Relaxed structures: 6H SiC(10-10) on Fm-3m PbS(100)

2 cells of SiC(10-10) on 5 of PbS(100), with [1-210] along [001]; the film is strained by −1.5% and −3.3% in the plane and +1.0% along its normal. The learned potential PET-MAD placed the film on the substrate, for up to three pairs of terminations. DFT then relaxed up to 6 Å on each side of the interface, with the rest of the substrate held and the rest of the film rigid, and the same atoms of each slab alone.

The strained slab of 6H SiC(10-10) alone (84 C and 84 Si atoms), relaxed in r2SCAN+rVV10:
168
Lattice="4.2033 4.2033 0 -12.6099 8.4066 0 0 0 32" pbc="T T F"
C -5.813 4.947 6.631
C -3.711 7.048 6.631
Si -7.014 6.149 6.717
Si -4.913 8.25 6.717
Si -4.216 5.452 7.314
Si -2.115 7.554 7.314
C -6.559 7.795 7.355
C -4.458 9.897 7.355
C -2.95 4.187 7.5
C -0.849 6.289 7.5
Si -9.932 6.966 7.638
Si -7.83 9.067 7.639
Si -3.497 2.632 8.215
Si -1.396 4.734 8.215
C -9.414 8.549 8.291
C -7.312 10.65 8.291
C -0.09 3.428 8.475
C 2.011 5.53 8.475
Si -10.773 9.907 8.493
Si -8.671 12.009 8.493
C -4.697 5.932 9.195
Si -5.994 7.23 9.227
C -2.595 8.034 9.195
Si -3.893 9.332 9.227
Si -0.79 2.026 9.345
Si 1.312 4.127 9.345
C 0.516 0.72 9.438
C 2.617 2.822 9.438
C -3.976 3.11 10.124
Si -5.291 4.425 10.094
C -1.875 5.212 10.124
Si -3.189 6.527 10.094
C -7.541 6.675 10.093
C -5.44 8.777 10.093
Si -8.855 7.989 10.152
Si -6.754 10.091 10.152
C -1.21 2.446 11.132
Si -2.521 3.757 11.05
C 0.892 4.547 11.132
Si -0.42 5.859 11.05
C -10.323 7.355 11.069
C -8.221 9.457 11.07
Si -11.636 8.669 11.159
Si -9.535 10.77 11.159
C -5.755 4.889 11.893
Si -7.069 6.203 11.918
C -3.653 6.991 11.893
Si -4.968 8.305 11.918
C 1.596 1.742 12.042
Si 0.27 3.067 12.016
C 3.697 3.843 12.042
Si 2.372 5.169 12.016
C -2.96 4.197 12.846
Si -4.275 5.511 12.835
C -0.859 6.298 12.846
Si -2.173 7.612 12.835
C -6.466 7.701 12.848
C -4.364 9.802 12.848
Si -9.881 6.914 12.857
Si -7.779 9.016 12.857
Si -3.576 2.711 13.764
C -0.161 3.497 13.772
Si -1.474 4.813 13.764
C 1.941 5.599 13.772
C -9.266 8.4 13.775
Si -10.58 9.714 13.785
C -7.164 10.502 13.775
Si -8.478 11.816 13.785
C -4.709 5.944 14.605
Si -6.027 7.262 14.619
C -2.607 8.045 14.605
Si -3.925 9.364 14.619
C 0.545 0.69 14.705
Si -0.772 2.009 14.691
C 2.647 2.792 14.705
Si 1.329 4.11 14.691
C -4.011 3.146 15.536
Si -5.326 4.46 15.525
C -1.91 5.247 15.536
C -7.516 6.65 15.537
Si -3.224 6.562 15.525
Si -8.83 7.965 15.546
C -5.415 8.752 15.537
Si -6.728 10.067 15.546
C -1.212 2.446 16.462
Si -2.525 3.762 16.453
C 0.89 4.548 16.462
Si -0.423 5.864 16.453
C -10.316 7.349 16.464
Si -11.631 8.664 16.475
C -8.215 9.451 16.464
Si -9.529 10.765 16.475
C -5.76 4.893 17.295
Si -7.078 6.211 17.308
C -3.658 6.994 17.295
Si -4.976 8.313 17.308
C 1.596 1.741 17.394
Si 0.278 3.059 17.381
C 3.698 3.843 17.394
Si 2.38 5.161 17.381
C -2.96 4.197 18.225
Si -4.275 5.511 18.214
C -0.859 6.298 18.225
Si -9.881 6.914 18.236
Si -2.173 7.612 18.214
C -6.466 7.701 18.227
Si -7.779 9.016 18.236
C -4.364 9.802 18.227
Si -3.576 2.711 19.143
Si -1.474 4.813 19.143
C -0.161 3.497 19.152
C 1.941 5.599 19.152
C -9.266 8.4 19.154
Si -10.58 9.714 19.165
C -7.164 10.502 19.154
Si -8.478 11.816 19.165
C -4.714 5.95 19.957
Si -6.043 7.278 19.99
C -2.613 8.052 19.957
Si -3.941 9.38 19.99
C 0.545 0.691 20.099
Si -0.765 2.001 20.078
C 2.647 2.792 20.099
Si 1.337 4.103 20.078
Si -5.336 4.471 20.842
Si -3.234 6.573 20.842
C -4.022 3.158 20.913
C -1.92 5.26 20.913
C -7.514 6.648 20.874
C -5.412 8.749 20.874
Si -8.829 7.963 20.954
Si -6.727 10.064 20.954
Si -2.549 3.787 21.828
Si -0.448 5.889 21.828
C -1.238 2.477 21.88
C 0.863 4.578 21.88
C -10.302 7.334 21.862
Si -11.61 8.643 21.9
C -8.2 9.436 21.862
Si -9.508 10.745 21.9
C -5.774 4.911 22.581
C -3.673 7.013 22.581
Si -7.1 6.236 22.693
Si -4.998 8.338 22.693
C 1.589 1.748 22.796
Si 0.296 3.046 22.753
C 3.691 3.85 22.796
Si 2.397 5.147 22.753
Si -4.373 5.612 23.476
C -6.415 7.653 23.524
Si -2.272 7.713 23.476
C -4.313 9.755 23.524
C -3.046 4.283 23.629
C -0.944 6.385 23.629
Si -9.784 6.816 23.791
Si -7.682 8.917 23.791
C -9.279 8.414 24.438
C -7.178 10.515 24.438
Si -3.656 2.792 24.491
Si -1.554 4.893 24.491
C -0.26 3.6 24.635
C 1.842 5.702 24.635
Si -10.535 9.673 24.687
Si -8.434 11.775 24.687
Si -0.706 1.944 25.256
Si 1.396 4.046 25.256
C 0.496 0.745 25.372
C 2.597 2.846 25.372

The interface (84 C, 40 Pb, 40 S and 84 Si atoms), relaxed in r2SCAN+rVV10:
248
Lattice="4.2033 4.2033 0 -12.6099 8.4066 0 0 0 56" pbc="T T F"
Pb -2.097 2.104 7.325
Pb -6.301 6.307 7.325
Pb -2.097 6.307 7.325
Pb -10.504 10.511 7.325
Pb -6.301 10.511 7.325
S 0.006 0.008 7.371
S -4.197 4.211 7.371
S 0.006 4.211 7.371
S -8.401 8.414 7.371
S -4.197 8.414 7.371
S -2.097 2.099 10.102
Pb -4.201 4.201 10.146
Pb 0.003 4.201 10.146
S -6.3 6.302 10.102
S -2.097 6.302 10.102
Pb -8.404 8.404 10.146
Pb -4.201 8.404 10.146
S -10.503 10.505 10.102
S -6.3 10.505 10.102
Pb -8.404 12.607 10.146
S 0 0 13.255
Pb -2.102 2.102 13.255
Pb 2.102 2.102 13.255
S -4.203 4.203 13.255
S 0 4.203 13.255
Pb -6.305 6.305 13.255
Pb -2.102 6.305 13.255
S -8.407 8.407 13.255
S -4.203 8.407 13.255
Pb -6.305 10.508 13.255
Pb 0 0 16.227
S -2.102 2.102 16.227
S 2.102 2.102 16.227
Pb -4.203 4.203 16.227
Pb 0 4.203 16.227
S -6.305 6.305 16.227
S -2.102 6.305 16.227
Pb -8.407 8.407 16.227
Pb -4.203 8.407 16.227
S -6.305 10.508 16.227
S 0 0 19.2
Pb -2.102 2.102 19.2
Pb 2.102 2.102 19.2
S -4.203 4.203 19.2
S 0 4.203 19.2
Pb -6.305 6.305 19.2
Pb -2.102 6.305 19.2
S -8.407 8.407 19.2
S -4.203 8.407 19.2
Pb -6.305 10.508 19.2
Pb 0 0 22.172
S -2.102 2.102 22.172
S 2.102 2.102 22.172
Pb -4.203 4.203 22.172
Pb 0 4.203 22.172
S -6.305 6.305 22.172
S -2.102 6.305 22.172
Pb -8.407 8.407 22.172
Pb -4.203 8.407 22.172
S -6.305 10.508 22.172
Pb -2.098 2.104 25.026
S -0.068 4.23 25.008
S 4.183 4.196 25.031
Pb -2.03 6.273 25
Pb -6.383 10.522 25.001
Pb 2.067 2.123 25.098
S -4.217 4.133 25.061
S -8.389 8.425 25.101
S -4.226 8.421 25.132
Pb -6.306 6.319 25.206
S 1.763 2.59 27.819
S -5.961 6.245 28.12
Pb -4.385 8.502 28.069
Pb -8.524 12.044 28.315
Pb -9.687 8.505 28.478
S -6.998 9.586 28.622
Pb -4.16 4.491 28.697
Pb -0.232 4.915 29.276
S -2.277 6.933 29.378
S -1.311 1.798 29.59
C -10.849 9.313 30.698
Si -6.56 9.308 30.718
C -8.836 11.484 30.745
Si 0.61 2.313 30.753
Si -8.759 7.075 30.771
Si 2.369 4.187 30.87
C -4.843 8.562 30.922
C -3.866 9.565 30.973
Si -1.98 6.707 31.547
C -0.683 5.428 31.573
Si -11.569 7.912 31.637
C -8.006 8.563 31.599
Si -9.365 9.93 31.58
Si -4.096 4.628 31.674
C -6.095 10.802 31.699
C -2.854 3.392 31.79
C -5.654 4.033 32.45
C 0.003 2.637 32.502
Si -1.292 3.965 32.476
Si -6.979 5.309 32.515
Si 0.753 6.055 32.506
C -3.505 6.186 32.451
Si -4.776 7.52 32.498
C 2.06 4.765 32.575
C -6.31 6.848 33.328
Si -0.63 1.171 33.441
Si -7.626 8.168 33.414
C -9.799 10.344 33.407
Si 1.483 3.244 33.452
C -11.94 8.28 33.451
C -4.226 8.961 33.524
Si -5.553 10.285 33.451
Si -5.184 3.604 34.268
C -1.75 4.4 34.267
Si -3.065 5.713 34.26
C 0.328 6.501 34.285
C -9.109 7.558 34.349
Si -10.433 8.877 34.34
Si -8.336 10.976 34.342
C -7.023 9.646 34.361
C -1.071 1.611 35.201
Si -2.382 2.92 35.182
C 1.039 3.697 35.203
Si -0.276 5.013 35.192
C -4.571 5.108 35.164
Si -5.884 6.423 35.174
C -2.47 7.205 35.188
Si -3.78 8.52 35.244
Si 0.423 2.217 36.111
Si 2.524 4.318 36.111
C -7.369 5.804 36.122
Si -8.683 7.118 36.132
C -5.267 7.906 36.122
Si -6.581 9.22 36.132
C -10.874 9.308 36.119
C -8.772 11.409 36.119
C -2.812 3.347 36.952
Si -4.13 4.666 36.965
C -0.71 5.449 36.952
Si -2.028 6.768 36.965
Si -11.485 7.819 37.038
Si -9.384 9.921 37.038
C -8.066 8.602 37.051
C -5.964 10.704 37.051
C -0.013 2.651 37.882
Si -1.327 3.965 37.871
C -5.62 4.054 37.884
C 2.089 4.753 37.882
Si -6.933 5.369 37.893
Si 0.775 6.067 37.871
C -3.518 6.155 37.884
Si -4.832 7.47 37.893
Si -0.628 1.166 38.8
Si 1.474 3.268 38.8
C -6.318 6.855 38.811
Si -7.632 8.169 38.822
C -11.925 8.257 38.809
C -4.216 8.957 38.811
Si -5.53 10.271 38.822
C -9.823 10.358 38.809
C -1.761 4.398 39.642
C 0.341 6.5 39.642
Si -5.181 3.615 39.655
Si -3.079 5.717 39.655
C -9.117 7.551 39.741
Si -10.435 8.87 39.727
C -7.015 9.653 39.741
Si -8.333 10.972 39.727
C -1.063 1.6 40.572
Si -2.378 2.915 40.561
C 1.038 3.702 40.572
Si -0.276 5.016 40.561
C -4.569 5.104 40.574
Si -5.882 6.42 40.583
C -2.467 7.206 40.574
Si -3.781 8.521 40.583
Si 0.423 2.217 41.49
Si 2.524 4.318 41.49
C -7.369 5.804 41.501
Si -8.683 7.118 41.511
C -5.267 7.906 41.501
Si -6.581 9.22 41.511
C -10.874 9.308 41.498
C -8.772 11.409 41.498
C -2.812 3.347 42.331
Si -4.13 4.666 42.345
C -0.71 5.449 42.331
Si -2.028 6.768 42.345
Si -11.485 7.819 42.417
C -8.066 8.602 42.431
Si -9.384 9.921 42.417
C -5.964 10.704 42.431
C -0.013 2.651 43.262
Si -1.327 3.965 43.251
C -5.62 4.054 43.264
C 2.089 4.753 43.262
Si -6.933 5.369 43.272
Si 0.775 6.067 43.251
C -3.518 6.155 43.264
Si -4.832 7.47 43.272
Si -0.633 1.17 44.183
Si 1.469 3.272 44.183
C -6.315 6.852 44.186
Si -7.629 8.167 44.207
C -11.929 8.265 44.19
C -4.213 8.954 44.186
Si -5.527 10.269 44.207
C -9.828 10.366 44.19
Si -5.194 3.63 45.044
C -1.768 4.406 45.023
Si -3.093 5.731 45.044
C 0.334 6.508 45.023
C -9.112 7.548 45.107
Si -10.414 8.852 45.076
C -7.01 9.65 45.107
Si -8.312 10.954 45.076
Si -2.377 2.915 45.914
Si -0.275 5.017 45.914
C -4.567 5.104 45.949
C -2.465 7.206 45.949
C -1.067 1.604 45.952
C 1.035 3.705 45.952
Si -5.879 6.417 45.967
Si -3.777 8.518 45.967
Si 0.398 2.241 46.919
Si 2.499 4.343 46.919
C -7.384 5.82 46.857
C -5.282 7.922 46.857
C -10.905 9.341 46.887
C -8.803 11.443 46.887
Si -8.681 7.12 46.955
Si -6.58 9.222 46.955
Si -11.394 7.728 47.547
Si -9.292 9.83 47.547
C -2.847 3.385 47.742
C -0.746 5.487 47.742
C -8.088 8.629 47.722
C -5.987 10.731 47.722
Si -4.18 4.718 47.809
Si -2.078 6.819 47.809
Si -1.215 3.855 48.381
Si 0.887 5.957 48.381
C -5.685 4.121 48.549
C -3.583 6.223 48.549
C 0.005 2.641 48.657
C 2.107 4.743 48.657
Si -6.949 5.374 48.664
Si -4.848 7.476 48.664

The strained slab of 6H SiC(10-10) alone (84 C and 84 Si atoms), relaxed in r2SCAN+rVV10:
168
Lattice="4.2033 4.2033 0 -12.6099 8.4066 0 0 0 32" pbc="T T F"
C -10.95 9.354 7.03
C -8.823 11.481 7.03
Si 0.709 2.406 7.163
Si 2.328 4.025 7.164
C -7.977 5.356 7.157
C -4.825 8.508 7.157
Si -8.694 6.989 7.286
Si -6.458 9.225 7.287
Si -9.408 9.939 7.764
C -2.854 3.385 7.914
C -0.746 5.48 7.92
Si -11.61 7.938 7.91
C -8.047 8.579 7.866
C -6.115 10.85 7.969
Si -4.058 4.589 8.116
Si -1.949 6.683 8.099
Si -1.366 3.993 8.719
Si 0.741 6.1 8.719
C -0.076 2.678 8.809
C -5.671 4.095 8.76
C 2.056 4.811 8.809
Si -7.024 5.354 8.767
C -3.564 6.202 8.76
Si -4.822 7.555 8.767
C -6.339 6.87 9.621
Si -0.655 1.186 9.721
Si 1.469 3.265 9.712
Si -7.649 8.18 9.723
C -11.964 8.291 9.734
C -9.819 10.35 9.663
C -4.231 8.966 9.805
Si -5.548 10.283 9.758
Si -5.182 3.61 10.589
C -1.775 4.408 10.553
Si -3.079 5.713 10.589
C 0.327 6.51 10.553
C -9.136 7.574 10.639
Si -10.462 8.898 10.618
C -7.044 9.667 10.639
Si -8.367 10.993 10.618
C -1.087 1.618 11.487
Si -2.398 2.929 11.466
C 1.025 3.711 11.475
Si -0.295 5.029 11.461
C -4.594 5.125 11.466
Si -5.908 6.439 11.458
C -2.486 7.221 11.476
Si -3.799 8.533 11.523
Si 0.405 2.229 12.396
Si 2.507 4.33 12.396
C -7.386 5.816 12.407
Si -8.7 7.13 12.418
C -5.285 7.918 12.407
Si -6.599 9.232 12.418
C -10.891 9.32 12.405
C -8.79 11.421 12.405
C -2.829 3.359 13.238
C -0.728 5.461 13.238
Si -4.148 4.678 13.251
Si -2.046 6.78 13.251
Si -11.503 7.831 13.323
C -8.084 8.614 13.337
Si -9.401 9.933 13.323
C -5.982 10.716 13.337
C -0.03 2.663 14.168
Si -1.345 3.977 14.157
C -5.637 4.066 14.17
C 2.071 4.765 14.168
Si -6.951 5.381 14.179
Si 0.757 6.079 14.157
C -3.536 6.167 14.17
Si -4.849 7.482 14.179
Si -0.646 1.178 15.086
Si 1.456 3.28 15.086
C -6.335 6.867 15.097
Si -7.65 8.181 15.107
C -11.942 8.269 15.095
C -4.234 8.969 15.097
Si -5.548 10.283 15.107
C -9.841 10.37 15.095
Si -5.198 3.627 15.941
C -1.779 4.41 15.928
Si -3.097 5.729 15.941
C 0.323 6.512 15.928
C -9.134 7.563 16.027
Si -10.452 8.882 16.013
C -7.033 9.665 16.027
Si -8.351 10.983 16.013
Si -2.395 2.927 16.847
Si -0.294 5.028 16.847
C -1.081 1.612 16.858
C 1.021 3.714 16.858
C -4.586 5.116 16.86
Si -5.9 6.432 16.869
C -2.485 7.218 16.86
Si -3.798 8.533 16.869
Si 0.405 2.229 17.775
Si 2.507 4.33 17.775
C -7.386 5.816 17.787
Si -8.7 7.13 17.797
C -5.285 7.918 17.787
Si -6.599 9.232 17.797
C -10.891 9.32 17.784
C -8.79 11.421 17.784
C -2.829 3.359 18.617
Si -4.148 4.678 18.63
C -0.728 5.461 18.617
Si -2.046 6.78 18.63
Si -11.503 7.831 18.703
C -8.084 8.614 18.716
Si -9.401 9.933 18.703
C -5.982 10.716 18.716
C -0.03 2.663 19.547
Si -1.345 3.977 19.536
C -5.637 4.066 19.549
C 2.071 4.765 19.547
Si 0.757 6.079 19.536
C -3.536 6.167 19.549
Si -6.951 5.381 19.558
Si -4.849 7.482 19.558
Si -0.651 1.182 20.469
Si 1.451 3.284 20.469
C -6.333 6.864 20.472
Si -7.647 8.179 20.493
C -11.947 8.277 20.476
C -4.231 8.966 20.472
Si -5.545 10.281 20.493
C -9.845 10.378 20.476
Si -5.212 3.642 21.33
C -1.786 4.418 21.309
Si -3.11 5.743 21.33
C 0.316 6.52 21.309
C -9.129 7.56 21.392
Si -10.432 8.864 21.361
C -7.028 9.662 21.392
Si -8.33 10.966 21.361
C -1.084 1.616 22.237
Si -2.395 2.927 22.2
C 1.017 3.717 22.237
Si -0.293 5.029 22.2
C -4.584 5.116 22.234
C -2.483 7.218 22.234
Si -5.896 6.429 22.253
Si -3.795 8.53 22.253
C -7.401 5.832 23.143
C -5.3 7.934 23.143
Si 0.38 2.253 23.204
Si 2.482 4.355 23.204
Si -8.699 7.132 23.241
Si -6.597 9.234 23.241
C -10.923 9.353 23.173
C -8.821 11.455 23.173
Si -11.411 7.74 23.832
Si -9.31 9.842 23.832
C -2.865 3.397 24.028
C -0.763 5.499 24.028
C -8.106 8.641 24.007
C -6.004 10.743 24.007
Si -4.197 4.729 24.095
Si -2.096 6.831 24.095
Si -1.232 3.867 24.666
Si 0.869 5.969 24.666
C -5.702 4.133 24.834
C -3.601 6.235 24.834
C -0.012 2.653 24.942
C 2.089 4.755 24.942
Si -6.967 5.386 24.95
Si -4.865 7.488 24.95

The interface (84 C, 40 Pb, 40 S and 84 Si atoms), relaxed in r2SCAN+rVV10:
248
Lattice="4.2033 4.2033 0 -12.6099 8.4066 0 0 0 56" pbc="T T F"
S 0.006 0.008 7.016
Pb -2.097 2.104 6.969
S -4.197 4.211 7.016
S 0.006 4.211 7.016
Pb -6.301 6.307 6.969
Pb -2.097 6.307 6.969
S -8.401 8.414 7.016
S -4.197 8.414 7.016
Pb -10.504 10.511 6.969
Pb -6.301 10.511 6.969
S -2.097 2.099 9.746
S -6.3 6.302 9.746
S -2.097 6.302 9.746
S -10.503 10.505 9.746
S -6.3 10.505 9.746
Pb -4.201 4.201 9.79
Pb 0.003 4.201 9.79
Pb -8.404 8.404 9.79
Pb -4.201 8.404 9.79
Pb -8.404 12.607 9.79
S 0 0 12.899
Pb -2.102 2.102 12.899
Pb 2.102 2.102 12.899
S -4.203 4.203 12.899
S 0 4.203 12.899
Pb -6.305 6.305 12.899
Pb -2.102 6.305 12.899
S -8.407 8.407 12.899
S -4.203 8.407 12.899
Pb -6.305 10.508 12.899
Pb 0 0 15.872
S -2.102 2.102 15.872
S 2.102 2.102 15.872
Pb -4.203 4.203 15.872
Pb 0 4.203 15.872
S -6.305 6.305 15.872
S -2.102 6.305 15.872
Pb -8.407 8.407 15.872
Pb -4.203 8.407 15.872
S -6.305 10.508 15.872
S 0 0 18.844
Pb -2.102 2.102 18.844
Pb 2.102 2.102 18.844
S -4.203 4.203 18.844
S 0 4.203 18.844
Pb -6.305 6.305 18.844
Pb -2.102 6.305 18.844
S -8.407 8.407 18.844
S -4.203 8.407 18.844
Pb -6.305 10.508 18.844
Pb 0 0 21.816
S -2.102 2.102 21.816
S 2.102 2.102 21.816
Pb -4.203 4.203 21.816
Pb 0 4.203 21.816
S -6.305 6.305 21.816
S -2.102 6.305 21.816
Pb -8.407 8.407 21.816
Pb -4.203 8.407 21.816
S -6.305 10.508 21.816
S -4.086 4.237 24.638
Pb -2.081 6.44 24.616
Pb -6.447 6.412 24.729
S -8.358 8.37 24.704
S -4.146 8.375 24.65
Pb -6.356 10.532 24.722
Pb -1.963 1.932 24.782
S -8.362 12.538 24.788
S -0.018 4.196 24.858
Pb 2.073 2.104 25.064
Pb -3.906 4.578 27.256
S -2.44 2.337 27.562
Pb -0.226 4.362 27.709
S -1.87 7.381 27.669
S 1.634 2.515 27.801
Pb -5.156 9.17 27.946
S -6.98 6.688 28.394
Pb -9.248 8.896 28.611
Pb 3.278 4.781 29.136
S -7.137 10.977 29.202
Si -1.401 7.25 29.774
Si -3.428 5.132 29.95
Si -6.518 6.146 30.425
Si -4.425 8.247 30.434
C -5.17 4.752 30.466
C -3.076 6.855 30.501
C -9.183 8.813 30.983
C -7.055 10.885 31.02
C 1.575 4.418 31.122
C -0.573 2.271 31.183
Si 0.214 5.714 31.234
Si -1.854 3.574 31.33
C -8.052 5.59 31.334
C -5.966 7.676 31.34
Si -9.442 7.009 31.489
Si -7.381 9.068 31.49
Si 1.055 2.801 31.854
Si 3.087 4.938 32.05
C -10.157 9.789 32.066
C -8.078 11.911 32.104
C -3.381 2.987 32.205
C -1.256 5.093 32.207
Si -4.703 4.305 32.269
Si -2.596 6.404 32.281
Si -7.525 5.051 33.133
Si -5.425 7.147 33.135
C -1.996 7.911 33.146
C -4.097 5.804 33.151
Si -10.946 8.482 33.155
Si -8.851 10.575 33.156
C -9.653 7.18 33.291
C -7.552 9.281 33.292
C 0.577 3.262 33.848
C -1.545 1.171 33.904
Si -0.754 4.588 33.947
Si -2.877 2.499 33.959
C -6.852 6.476 34.087
Si -8.161 7.788 34.119
C -4.751 8.579 34.08
Si -6.061 9.891 34.115
Si -0.088 1.835 34.845
Si 1.998 3.921 34.85
C -2.275 4.007 34.883
Si -3.607 5.333 34.918
C -0.181 6.106 34.885
Si -1.507 7.437 34.918
C -11.402 8.932 34.915
C -9.302 11.031 34.915
C -5.093 4.721 35.839
Si -6.407 6.035 35.849
C -2.991 6.822 35.839
Si -4.305 8.136 35.849
C -8.598 8.224 35.836
Si -9.911 9.54 35.828
C -6.496 10.326 35.836
Si -7.809 11.641 35.828
C -0.536 2.264 36.669
Si -1.854 3.583 36.683
C 1.566 4.365 36.669
Si 0.248 5.684 36.683
C -7.892 5.417 36.769
Si -9.209 6.736 36.755
C -5.79 7.519 36.769
Si -7.108 8.837 36.755
Si -1.153 0.78 37.589
Si 0.949 2.882 37.589
C -3.344 2.97 37.601
Si -4.657 4.285 37.61
C -1.242 5.072 37.601
Si -2.555 6.387 37.61
C -10.347 9.974 37.599
C -8.245 12.076 37.599
Si -7.458 4.984 38.539
C -4.042 5.771 38.528
Si -5.356 7.085 38.539
C -9.649 7.173 38.526
C -1.94 7.873 38.528
Si -10.962 8.489 38.517
C -7.547 9.275 38.526
Si -8.86 10.591 38.517
C -1.587 1.213 39.359
Si -2.905 2.532 39.372
C 0.515 3.315 39.359
Si -0.803 4.633 39.372
Si -8.159 7.786 39.444
Si -6.057 9.888 39.444
C -6.841 6.468 39.458
C -4.739 8.57 39.458
Si -0.102 1.831 40.278
Si 2 3.933 40.278
C -2.293 4.021 40.291
Si -3.606 5.336 40.3
C -0.191 6.123 40.291
Si -1.505 7.438 40.3
C -11.397 8.923 40.289
C -9.296 11.025 40.289
C -5.093 4.721 41.218
Si -6.407 6.035 41.229
C -2.991 6.822 41.218
Si -4.305 8.136 41.229
C -8.598 8.224 41.216
Si -9.911 9.54 41.207
C -6.496 10.326 41.216
Si -7.809 11.641 41.207
C -0.536 2.264 42.049
C 1.566 4.365 42.049
Si -1.854 3.583 42.062
C -7.892 5.417 42.148
Si 0.248 5.684 42.062
Si -9.209 6.736 42.134
C -5.79 7.519 42.148
Si -7.108 8.837 42.134
Si -1.153 0.78 42.968
Si 0.949 2.882 42.968
C -3.344 2.97 42.981
Si -4.657 4.285 42.99
C -1.242 5.072 42.981
Si -2.555 6.387 42.99
C -10.347 9.974 42.979
C -8.245 12.076 42.979
C -4.052 5.781 43.891
C -9.634 7.162 43.938
C -1.95 7.883 43.891
Si -10.952 8.479 43.893
C -7.533 9.263 43.938
Si -8.851 10.581 43.893
Si -7.462 4.99 43.965
Si -5.361 7.092 43.965
Si -2.92 2.547 44.709
Si -0.819 4.648 44.709
C -1.603 1.232 44.753
C 0.499 3.334 44.753
C -6.789 6.419 44.922
Si -8.111 7.74 44.859
C -4.688 8.52 44.922
Si -6.009 9.842 44.859
C -2.296 4.025 45.544
C -0.194 6.126 45.544
Si -0.151 1.883 45.645
Si 1.95 3.985 45.645
Si -3.595 5.326 45.622
Si -1.494 7.428 45.622
C -11.443 8.973 45.693
C -9.342 11.075 45.693
C -8.633 8.261 46.616
Si -9.935 9.566 46.554
C -6.531 10.363 46.616
Si -7.833 11.668 46.554
C -4.907 4.536 46.739
C -2.805 6.638 46.739
Si -6.338 5.969 46.893
Si -4.237 8.071 46.893
Si -2.218 3.948 47.398
Si -0.117 6.049 47.398
C -7.936 5.465 47.535
Si -9.2 6.726 47.5
C -5.834 7.566 47.535
Si -7.098 8.828 47.5
C -0.762 2.491 47.637
C 1.34 4.593 47.637
C -4.026 3.654 47.651
C -1.924 5.755 47.651
Si -1.187 0.814 48.156
Si 0.915 2.916 48.156
C -10.417 10.05 48.406
C -8.316 12.151 48.406
Si -10.746 8.275 48.961
Si -8.644 10.377 48.961
